Relaxed point defects in ZnAlAsSe (R3m)

Each is one defect in a periodic cell, named by the atoms that it adds and removes. Nearby atoms may have rearranged, and its site needn't be the most stable one. Unless it was free, the lattice is the bulk crystal's, which may come from another functional.

Al in place of one Se atom (Al13As12Se11Zn12, charge +3), relaxed in r2SCAN+rVV10:
48
Lattice="-7.9937 2.3076 -6.5216 -1.9984 -8.0765 -6.5216 -9.9921 1.1538 6.5216" pbc="T T T"
As -9.965 -5.753 -10.572
Al -10.028 -3.44 -9.848
Se -3.971 -6.897 -7.438
Se -5.998 -3.512 -7.434
Se -13.992 -3.448 -7.431
Se -9.98 -3.448 -7.413
Se -7.933 0.006 -7.449
Zn -11.985 -4.581 -6.51
Zn -8.005 -4.616 -6.519
Zn -4.014 -4.62 -6.495
Zn -5.989 -1.301 -6.459
Zn -13.944 -1.155 -6.528
Zn -10.123 -1.21 -6.474
Zn -15.84 -4.618 -6.432
Zn -8.178 2.278 -6.398
As -16.02 -4.621 -4.076
As -12.024 -4.58 -4.078
As -7.96 -4.605 -4.09
As -4.012 -4.614 -4.104
As -17.989 -1.207 -4.095
As -13.982 -1.188 -4.131
As -5.999 -1.166 -4.082
As -9.969 -1.126 -4.098
As -11.964 2.31 -4.126
Al -9.991 -5.72 -3.599
Al -13.905 1.098 -3.41
Al -13.996 -5.772 -3.342
Al -5.98 -5.79 -3.342
Al -15.963 -2.311 -3.337
Al -11.956 -2.265 -3.346
Al -8.001 -2.297 -3.337
Al -4.008 -2.324 -3.335
Al -5.998 1.124 -3.311
Al -9.981 1.17 -3.329
Al -15.98 2.827 -1.477
Se -12.043 -2.278 -0.923
Se -7.972 -2.337 -0.892
Se -3.985 -2.282 -0.909
Se -14.039 1.144 -0.943
Se -9.974 1.191 -0.878
Se -5.978 1.158 -0.874
Zn -7.974 -0.001 -0.125
Zn -11.895 -0.017 0.03
Zn -3.977 0.008 -0.007
Zn -10.03 -3.045 0.122
As -12.024 0.012 2.411
As -7.994 -0.044 2.426
Al -10.065 -1.2 3.13

Al in place of one Se atom (Al13As12Se11Zn12, charge +5), relaxed in r2SCAN+rVV10:
48
Lattice="-7.9937 2.3076 -6.5216 -1.9984 -8.0765 -6.5216 -9.9921 1.1538 6.5216" pbc="T T T"
As -9.982 -5.769 -10.669
Al -10.157 -3.381 -9.801
Se -4.054 -6.877 -7.501
Se -13.968 -3.405 -7.482
Se -7.981 -0.083 -7.499
Se -9.983 -3.477 -7.436
Se -5.984 -3.457 -7.43
Zn -12.002 -4.604 -6.622
Zn -7.975 -4.6 -6.575
Zn -10.049 -1.178 -6.605
Zn -15.525 -4.865 -6.486
Zn -8.478 2.023 -6.519
Al -17.988 -3.47 -4.799
As -12.032 -4.569 -4.192
As -7.973 -4.606 -4.157
As -4.063 -4.593 -4.181
As -9.959 -1.16 -4.207
As -6.006 -1.229 -4.175
As -13.925 -1.119 -4.168
As -11.977 2.335 -4.208
As -15.999 -4.615 -4.104
As -17.99 -1.173 -4.11
Al -10.003 -5.776 -3.886
Al -13.834 -5.894 -3.365
Al -6.011 -5.789 -3.391
Al -11.939 -2.273 -3.402
Al -8.017 -2.316 -3.389
Al -4.018 -2.325 -3.354
Al -13.933 1.179 -3.403
Al -15.827 -2.219 -3.272
Al -6.002 0.965 -3.278
Al -10.159 1.055 -3.335
Se -12.013 -2.311 -0.976
Se -7.928 -2.319 -0.96
Se -3.988 -2.3 -0.956
Se -14.006 1.136 -0.977
Se -9.968 1.166 -0.957
Se -6.001 1.174 -0.915
Zn -11.982 0.009 -0.139
Zn -7.983 -0.015 -0.101
Zn -4.044 -0.03 -0.084
Zn -13.985 -3.435 -0.041
Zn -5.947 -3.438 -0.028
Zn -9.973 -2.935 0.031
Zn -15.957 -0.015 -0.033
As -7.973 -0.06 2.329
As -12.045 -0.037 2.277
Al -10.017 -0.966 3.158

Al in place of one Se atom (Al13As12Se11Zn12, charge -1), relaxed in r2SCAN+rVV10:
48
Lattice="-7.9937 2.3076 -6.5216 -1.9984 -8.0765 -6.5216 -9.9921 1.1538 6.5216" pbc="T T T"
Zn -9.842 -5.674 -12.782
As -10.003 -5.777 -10.416
Al -9.96 -3.42 -9.829
Se -6.001 -3.465 -7.515
Se -3.932 -6.953 -7.372
Se -14.08 -3.516 -7.437
Se -10.016 -3.412 -7.399
Se -7.986 0.071 -7.373
Zn -7.992 -4.612 -6.652
Zn -16.161 -4.849 -6.594
Zn -12.047 -4.58 -6.531
Zn -4.048 -4.636 -6.538
Zn -6.036 -1.185 -6.538
Zn -9.978 -1.106 -6.51
As -7.87 -4.546 -4.261
As -13.986 -1.153 -4.183
As -15.941 -4.645 -4.137
As -11.939 -4.617 -4.118
As -3.975 -4.613 -4.115
As -17.984 -1.11 -4.147
As -9.989 -1.141 -4.094
As -5.979 -1.138 -4.115
As -11.974 2.299 -4.092
Al -9.805 -5.657 -3.385
Al -15.983 -2.31 -3.431
Al -12.001 -2.306 -3.368
Al -13.99 1.142 -3.363
Al -13.932 -5.755 -3.294
Al -5.974 -5.764 -3.341
Al -7.975 -2.295 -3.342
Al -3.987 -2.305 -3.332
Al -5.942 1.156 -3.305
Al -10.011 1.138 -3.245
Al -9.982 -5.779 -0.898
Se -8.087 -2.362 -0.917
Se -4.024 -2.323 -0.898
Se -12.122 -2.214 -0.936
Se -13.968 0.992 -0.932
Se -5.963 1.107 -0.874
Se -9.998 1.145 -0.827
Zn -10.292 -3.511 -0.086
Zn -6.067 -3.502 -0.066
Zn -7.987 -0.074 -0.001
Zn -3.949 -0.01 0.013
Zn -11.977 0.005 0.065
As -7.968 0.044 2.413
As -11.972 0.006 2.462
Al -9.949 -1.123 3.226

Al in place of one Se atom (Al13As12Se11Zn12, charge -3), relaxed in r2SCAN+rVV10:
48
Lattice="-7.9937 2.3076 -6.5216 -1.9984 -8.0765 -6.5216 -9.9921 1.1538 6.5216" pbc="T T T"
As -10.044 -5.836 -10.584
Al -9.952 -3.509 -9.883
Se -13.935 -3.456 -7.473
Se -4.065 -6.992 -7.369
Se -9.985 -3.554 -7.444
Se -5.886 -3.437 -7.435
Se -8.066 -0.088 -7.369
Zn -12.041 -4.672 -6.576
Zn -7.892 -4.593 -6.616
Zn -16.118 -4.396 -6.528
Zn -10.02 -1.268 -6.525
Zn -13.977 -1.175 -6.541
As -12.012 -4.663 -4.189
As -7.968 -4.634 -4.23
As -15.941 -4.647 -4.075
As -3.972 -4.646 -4.118
As -17.963 -1.151 -4.079
As -13.96 -1.168 -4.114
As -10.007 -1.208 -4.103
As -5.981 -1.167 -4.122
As -12.014 2.275 -4.097
Al -6.002 -5.772 -3.366
Al -7.973 -2.361 -3.373
Al -5.984 1.161 -3.357
Al -13.974 -5.797 -3.283
Al -9.969 -5.789 -3.348
Al -11.991 -2.394 -3.305
Al -15.966 -2.328 -3.344
Al -3.978 -2.33 -3.341
Al -14.035 1.149 -3.306
Al -10.018 1.104 -3.293
Se -7.936 -2.311 -0.957
Al -10.089 -5.853 -0.948
Se -11.915 -2.388 -0.882
Se -3.979 -2.326 -0.901
Se -10.071 1.072 -0.873
Se -13.995 1.212 -0.882
Se -6.035 1.151 -0.919
Zn -8.032 -0.067 -0.052
Zn -9.841 -3.724 -0.014
Zn -13.909 -3.524 -0.023
Zn -12.138 -0.117 -0.038
Zn -15.969 0.043 -0.027
Zn -4.065 -0.004 0.002
Zn -17.914 3.446 0.008
As -8.018 -0.046 2.332
As -11.981 -0.029 2.414
Al -9.98 -1.181 3.236

Al in place of one Se atom (Al13As12Se11Zn12, charge +4, atomic moments summing to 0.4 μB), relaxed in r2SCAN+rVV10:
48
Lattice="-7.9937 2.3076 -6.5216 -1.9984 -8.0765 -6.5216 -9.9921 1.1538 6.5216" pbc="T T T"
As -9.958 -5.753 -10.643
Al -10.11 -3.408 -9.805
Se -4.024 -6.883 -7.499
Se -13.988 -3.417 -7.469
Se -7.968 -0.046 -7.496
Se -9.994 -3.467 -7.424
Se -5.995 -3.462 -7.421
Zn -12.012 -4.611 -6.599
Zn -7.994 -4.611 -6.568
Zn -10.018 -1.157 -6.592
Zn -15.644 -4.809 -6.488
Al -17.993 -3.471 -5.267
As -12.028 -4.572 -4.168
As -4.04 -4.605 -4.162
As -9.966 -1.153 -4.19
As -6.006 -1.202 -4.157
As -11.974 2.324 -4.188
As -16.03 -4.604 -4.086
As -7.975 -4.607 -4.143
As -17.994 -1.204 -4.092
As -13.954 -1.135 -4.15
Al -10.004 -5.779 -3.829
Al -13.894 -5.856 -3.387
Al -6.003 -5.79 -3.384
Al -11.95 -2.27 -3.392
Al -8.015 -2.308 -3.381
Al -4.015 -2.322 -3.357
Al -10.087 1.096 -3.363
Al -13.935 1.168 -3.391
Al -15.878 -2.249 -3.279
Al -6.003 1.02 -3.28
Se -12.015 -2.305 -0.964
Se -13.998 1.136 -0.961
Se -9.967 1.168 -0.961
Se -7.954 -2.335 -0.944
Se -3.985 -2.305 -0.948
Se -5.995 1.156 -0.899
Zn -11.969 0.014 -0.105
Zn -7.996 -0.023 -0.084
Zn -4.01 -0.027 -0.068
Zn -13.989 -3.444 -0.032
Zn -5.954 -3.442 -0.021
Zn -9.995 -3.062 0.031
Zn -0.346 -0.199 -0.004
Zn -15.966 -0.012 -0.026
As -7.974 -0.059 2.348
As -12.033 -0.03 2.305
Al -10.015 -1.036 3.136

Al in place of one Zn atom (Al26As25Se25Zn24, charge +1), relaxed in r2SCAN+rVV10:
100
Lattice="-9.9921 -5.769 6.5216 0 11.5379 6.5216 -9.9921 5.769 -6.5216" pbc="T T T"
As -9.989 5.77 -4.137
Al -12.012 4.602 -3.341
Al -7.968 4.601 -3.341
Al -9.991 8.106 -3.341
Se -18.01 1.14 -0.894
Se -1.972 1.141 -0.895
Se -13.998 1.152 -0.903
Se -9.992 1.153 -0.908
Se -5.986 1.152 -0.902
Se -15.994 4.611 -0.902
Se -11.982 4.622 -0.916
Se -8.001 4.621 -0.916
Se -3.988 4.611 -0.901
Se -13.992 8.081 -0.908
Se -9.993 8.069 -0.916
Se -5.994 8.079 -0.908
Se -11.988 11.551 -0.902
Se -7.995 11.551 -0.901
Se -9.991 15.032 -0.895
Zn -13.988 3.463 -0.011
Zn -9.993 3.457 -0.003
Zn -5.996 3.463 -0.01
Zn -11.998 6.927 -0.002
Zn -7.992 6.925 -0.003
Zn -9.993 10.384 -0.011
As -15.977 0.002 2.423
As -11.988 0.005 2.411
As -7.992 0.006 2.41
As -4.003 0.002 2.422
As -17.978 3.468 2.422
As -13.982 3.465 2.403
As -9.99 3.464 2.407
As -5.998 3.465 2.403
As -2.003 3.468 2.421
As -15.98 6.919 2.411
As -11.986 6.922 2.408
As -7.993 6.921 2.408
As -3.999 6.92 2.411
As -13.982 10.38 2.411
As -9.989 10.379 2.402
As -5.997 10.382 2.41
As -11.991 13.838 2.422
As -7.988 13.837 2.422
Al -13.973 -1.156 3.187
Al -6.007 -1.155 3.186
Al -9.99 -1.143 3.173
Al -15.973 2.316 3.184
Al -11.986 2.313 3.181
Al -7.995 2.313 3.181
Al -4.007 2.315 3.184
Al -17.979 5.783 3.187
Al -13.981 5.77 3.181
Al -9.99 5.769 3.179
Al -5.999 5.77 3.181
Al -2.001 5.783 3.187
Al -15.976 9.225 3.173
Al -11.985 9.226 3.181
Al -7.994 9.226 3.18
Al -4.003 9.226 3.173
Al -13.996 12.681 3.185
Al -9.99 12.679 3.184
Al -5.983 12.681 3.186
Se -9.991 -1.146 5.613
Se -11.991 2.307 5.616
Se -7.993 2.307 5.616
Se -13.99 5.771 5.616
Se -9.991 5.77 5.616
Se -5.992 5.771 5.616
Se -15.981 9.229 5.613
Se -11.991 9.233 5.616
Se -7.991 9.234 5.615
Se -4 9.229 5.613
Zn -11.979 -2.266 6.541
Zn -8.005 -2.268 6.543
Zn -13.989 1.161 6.52
Zn -9.993 1.166 6.522
Zn -5.996 1.159 6.52
Zn -15.983 4.614 6.52
Zn -11.989 4.616 6.5
Zn -7.994 4.616 6.5
Zn -4.001 4.615 6.521
Zn -17.944 8.069 6.542
Zn -13.978 8.071 6.522
Zn -9.991 8.076 6.5
Zn -6.006 8.071 6.521
Zn -2.038 8.069 6.541
Zn -15.957 11.507 6.544
Zn -11.987 11.536 6.52
Zn -7.999 11.536 6.52
Zn -4.029 11.509 6.541
As -9.99 1.16 8.943
As -11.996 4.61 8.92
As -7.982 4.611 8.92
As -13.981 8.074 8.943
As -9.989 8.087 8.92
As -5.997 8.075 8.942
Al -9.989 3.478 9.663
Al -11.974 6.916 9.664
Al -8.004 6.916 9.663
Al -9.992 5.772 12.995

Se in place of one As atom (Al25As24Se26Zn25, charge +1), relaxed in r2SCAN+rVV10:
100
Lattice="-9.9921 -5.769 6.5216 0 11.5379 6.5216 -9.9921 5.769 -6.5216" pbc="T T T"
Se -9.99 5.769 -4.119
Al -12.055 4.574 -3.311
Al -7.928 4.57 -3.311
Al -9.995 8.154 -3.312
Se -9.992 1.142 -0.9
Se -17.972 1.162 -0.891
Se -13.987 1.15 -0.902
Se -6 1.152 -0.902
Se -2.013 1.161 -0.893
Se -15.989 4.619 -0.903
Se -11.981 4.62 -0.903
Se -8.006 4.622 -0.903
Se -4.003 4.621 -0.904
Se -13.998 8.082 -0.901
Se -9.992 8.061 -0.904
Se -5.987 8.081 -0.903
Se -11.995 11.534 -0.902
Se -7.991 11.53 -0.903
Se -9.994 14.983 -0.892
Zn -9.993 3.433 0.008
Zn -14.002 3.453 -0.004
Zn -5.989 3.455 -0.003
Zn -12.015 6.935 0.008
Zn -7.972 6.935 0.011
Zn -9.994 10.392 -0.004
As -15.993 0.01 2.404
As -11.994 -0.002 2.414
As -7.99 0 2.416
As -3.992 0.01 2.405
As -17.978 3.45 2.404
As -13.981 3.463 2.41
As -9.991 3.457 2.415
As -6.001 3.463 2.41
As -2.01 3.452 2.401
As -15.988 6.917 2.414
As -11.991 6.92 2.415
As -7.993 6.92 2.418
As -3.996 6.918 2.415
As -13.985 10.383 2.415
As -9.992 10.374 2.409
As -5.997 10.383 2.416
As -11.978 13.839 2.405
As -8.006 13.836 2.401
Al -13.988 -1.158 3.186
Al -9.992 -1.153 3.18
Al -5.998 -1.158 3.187
Al -15.973 2.315 3.193
Al -11.989 2.304 3.189
Al -7.995 2.305 3.191
Al -4.011 2.314 3.194
Al -17.988 5.771 3.187
Al -13.99 5.769 3.189
Al -9.993 5.766 3.185
Al -5.995 5.769 3.19
Al -1.996 5.773 3.187
Al -15.986 9.228 3.18
Al -11.992 9.226 3.191
Al -7.993 9.227 3.19
Al -3.997 9.228 3.181
Al -13.993 12.688 3.187
Al -9.993 12.673 3.195
Al -5.99 12.688 3.187
Se -9.996 -1.146 5.615
Se -11.991 2.308 5.622
Se -7.997 2.31 5.625
Se -13.989 5.769 5.622
Se -9.996 5.767 5.618
Se -5.999 5.77 5.623
Se -15.984 9.223 5.616
Se -11.991 9.226 5.624
Se -7.994 9.227 5.623
Se -4.004 9.226 5.616
Zn -11.994 -2.287 6.505
Zn -8.004 -2.284 6.509
Zn -13.984 1.16 6.526
Zn -9.994 1.157 6.523
Zn -6.004 1.159 6.525
Zn -15.979 4.616 6.526
Zn -11.992 4.614 6.519
Zn -8.001 4.619 6.52
Zn -4.007 4.617 6.526
Zn -17.97 8.063 6.506
Zn -13.987 8.073 6.523
Zn -9.992 8.069 6.52
Zn -5.999 8.074 6.524
Zn -2.022 8.068 6.51
Zn -15.973 11.518 6.51
Zn -11.99 11.527 6.526
Zn -7.997 11.527 6.526
Zn -4.015 11.521 6.51
As -9.991 1.152 8.939
As -11.991 4.613 8.935
As -7.992 4.613 8.936
As -13.989 8.075 8.939
As -9.991 8.076 8.936
As -5.994 8.075 8.94
Al -9.992 3.464 9.697
Al -11.987 6.919 9.696
Al -7.996 6.92 9.698
Zn -9.993 5.769 12.886

As in place of one Se atom (Al25As26Se24Zn25, charge -1), relaxed in r2SCAN+rVV10:
100
Lattice="-9.9921 -5.769 6.5216 0 11.5379 6.5216 -9.9921 5.769 -6.5216" pbc="T T T"
As -9.991 5.769 -4.108
Al -11.992 4.614 -3.339
Al -7.99 4.613 -3.34
Al -9.992 8.08 -3.341
Se -9.993 1.148 -0.911
Se -17.987 1.158 -0.905
Se -13.989 1.158 -0.903
Se -5.996 1.159 -0.902
Se -1.996 1.156 -0.905
Se -15.986 4.615 -0.903
Se -11.989 4.617 -0.905
Se -7.997 4.616 -0.907
Se -4 4.617 -0.905
Se -13.995 8.082 -0.911
Se -9.994 8.076 -0.907
Se -5.997 8.077 -0.91
Se -11.987 11.539 -0.902
Se -7.996 11.537 -0.905
Se -9.992 15.003 -0.905
Zn -9.993 3.448 0.003
Zn -13.992 3.461 0.003
Zn -5.996 3.462 0.001
Zn -12.004 6.93 0.002
Zn -7.992 6.924 0.005
Zn -9.992 10.384 0.001
As -15.983 0 2.411
As -11.987 0.004 2.414
As -7.994 0.004 2.413
As -3.998 0.001 2.41
As -17.983 3.465 2.411
As -13.98 3.467 2.416
As -9.992 3.464 2.403
As -6.001 3.464 2.415
As -1.999 3.466 2.409
As -15.982 6.923 2.414
As -11.987 6.92 2.402
As -7.996 6.919 2.407
As -3.999 6.925 2.414
As -13.985 10.38 2.414
As -9.993 10.374 2.415
As -5.994 10.38 2.415
As -11.99 13.843 2.411
As -7.99 13.841 2.409
Al -13.982 -1.158 3.18
Al -9.991 -1.157 3.188
Al -6 -1.156 3.181
Al -15.979 2.312 3.18
Al -11.978 2.311 3.197
Al -8.005 2.311 3.196
Al -4.003 2.313 3.179
Al -17.986 5.778 3.179
Al -13.98 5.779 3.199
Al -9.993 5.768 3.244
Al -6.001 5.777 3.195
Al -1.997 5.778 3.182
Al -15.99 9.234 3.188
Al -11.994 9.217 3.198
Al -7.99 9.219 3.195
Al -3.989 9.234 3.189
Al -13.993 12.689 3.181
Al -9.991 12.682 3.179
Al -5.987 12.688 3.182
Se -9.995 -1.141 5.626
Se -12.003 2.308 5.625
Se -7.982 2.309 5.625
Se -13.999 5.762 5.627
As -9.992 5.77 5.623
Se -5.988 5.763 5.624
Se -15.984 9.23 5.625
Se -11.986 9.241 5.627
Se -7.997 9.241 5.624
Se -4.005 9.229 5.627
Zn -9.992 -5.768 6.52
Zn -11.991 -2.305 6.514
Zn -8.001 -2.302 6.516
Zn -13.985 1.162 6.519
Zn -9.993 1.177 6.509
Zn -6.004 1.161 6.52
Zn -15.981 4.616 6.521
Zn -4.007 4.619 6.52
Zn -11.903 4.668 6.491
Zn -8.082 4.669 6.492
Zn -9.993 7.974 6.494
Zn -17.987 8.078 6.515
Zn -13.976 8.07 6.511
Zn -6.012 8.069 6.512
Zn -2.002 8.081 6.516
Zn -15.991 11.538 6.516
Zn -11.99 11.528 6.52
Zn -7.997 11.527 6.52
Zn -3.996 11.539 6.515
As -9.992 1.162 8.93
As -12 4.609 8.928
As -7.981 4.609 8.93
As -13.982 8.072 8.931
As -9.991 8.091 8.931
As -5.998 8.074 8.934
Al -9.991 3.479 9.694
Al -11.975 6.915 9.695
Al -8.006 6.916 9.694

Zn in place of one Al atom (Al24As25Se25Zn26, charge -1), relaxed in r2SCAN+rVV10:
100
Lattice="-9.9921 -5.769 6.5216 0 11.5379 6.5216 -9.9921 5.769 -6.5216" pbc="T T T"
As -9.99 5.766 -4.107
Al -11.99 4.613 -3.329
Al -7.992 4.612 -3.328
Al -9.99 8.075 -3.329
Se -9.993 1.143 -0.914
Se -17.986 1.157 -0.899
Se -13.989 1.153 -0.899
Se -5.998 1.154 -0.9
Se -2.001 1.155 -0.899
Se -15.987 4.617 -0.9
Se -11.986 4.617 -0.903
Se -7.999 4.618 -0.903
Se -3.999 4.617 -0.9
Se -13.996 8.081 -0.914
Se -9.992 8.071 -0.904
Se -5.987 8.08 -0.913
Se -11.99 11.537 -0.9
Se -7.993 11.535 -0.901
Se -9.994 14.998 -0.899
Zn -0.001 0 0.001
Zn -9.993 3.44 0.023
Zn -13.984 3.464 0.006
Zn -6.004 3.464 0.005
Zn -2 3.465 0.002
Zn -12.007 6.931 0.025
Zn -7.979 6.931 0.026
Zn -9.992 10.375 0.004
Zn -7.994 13.843 0.002
As -15.987 -0.002 2.416
As -11.993 -0.007 2.415
As -7.989 -0.005 2.414
As -3.996 -0.001 2.417
As -17.983 3.46 2.416
As -13.977 3.467 2.417
As -9.99 3.459 2.413
As -6.003 3.467 2.416
As -1.996 3.461 2.416
As -15.992 6.922 2.414
As -11.99 6.92 2.414
As -7.99 6.92 2.415
As -3.986 6.923 2.414
As -13.99 10.388 2.414
As -9.99 10.368 2.415
As -5.989 10.387 2.414
As -11.989 13.842 2.416
As -7.992 13.842 2.416
Zn -9.991 5.767 3.148
Al -13.985 -1.157 3.186
Al -9.991 -1.152 3.185
Al -5.998 -1.156 3.186
Al -15.971 2.314 3.179
Al -11.962 2.311 3.17
Al -8.018 2.312 3.17
Al -4.009 2.315 3.179
Al -17.984 5.772 3.185
Al -13.971 5.79 3.171
Al -6.008 5.79 3.17
Al -1.995 5.772 3.186
Al -15.984 9.229 3.186
Al -11.999 9.202 3.17
Al -7.981 9.202 3.17
Al -3.994 9.23 3.185
Al -13.992 12.688 3.186
Al -9.991 12.672 3.178
Al -5.99 12.688 3.186
Se -9.995 -1.146 5.624
Se -11.989 2.316 5.616
Se -7.994 2.315 5.616
Se -13.982 5.767 5.617
Se -9.99 5.769 5.632
Se -6 5.766 5.616
Se -15.985 9.227 5.625
Se -11.986 9.225 5.617
Se -8 9.226 5.616
Se -4.003 9.228 5.624
Zn -7.999 -2.301 6.524
Zn -13.982 1.166 6.52
Zn -9.991 1.167 6.517
Zn -6.003 1.166 6.521
Zn -15.974 4.614 6.521
Zn -11.952 4.637 6.519
Zn -8.03 4.637 6.52
Zn -4.01 4.614 6.521
Zn -9.995 8.032 6.519
Zn -13.981 8.071 6.518
Zn -6.009 8.069 6.517
Zn -2.007 8.076 6.524
Zn -15.989 11.533 6.524
Zn -11.988 11.524 6.522
Zn -8.002 11.525 6.52
Zn -4.002 11.533 6.524
As -9.989 1.153 8.936
As -11.991 4.613 8.943
As -7.987 4.613 8.943
As -13.988 8.075 8.937
As -9.99 8.08 8.943
As -5.992 8.076 8.936
Al -9.989 3.464 9.705
Al -11.986 6.922 9.706
Al -7.994 6.922 9.706
